Relaxed surfaces of GeSnTe2 (P2/m)

Miller indices refer to the conventional cell with roughly a = 7.2 Å, b = 4.2 Å, c = 9.1 Å, beta = 105.4°. A slab's termination, or an adsorbate's site, needn't be the most stable one. Unless it was free, the lattice is the bulk crystal's, which may come from another functional.

A (001) slab (4 Ge, 4 Sn and 8 Te atoms), relaxed in r2SCAN:
16
Lattice="4.1748 0 0 0 7.1995 0 0 0 28.2175" pbc="T T F"
Te 2.087 7.072 7.142
Te 0 3.616 7.157
Ge 0 5.94 8.594
Sn 2.087 2.31 8.747
Sn 2.087 4.889 10.688
Ge 0 1.258 10.841
Te 2.087 0.126 12.3
Te 0 3.583 12.281
Te 0 1.285 15.936
Te 2.087 4.741 15.918
Ge 0 3.609 17.376
Sn 2.087 7.178 17.529
Sn 2.087 2.557 19.471
Ge 0 6.127 19.623
Te 0 1.252 21.06
Te 2.087 4.995 21.075
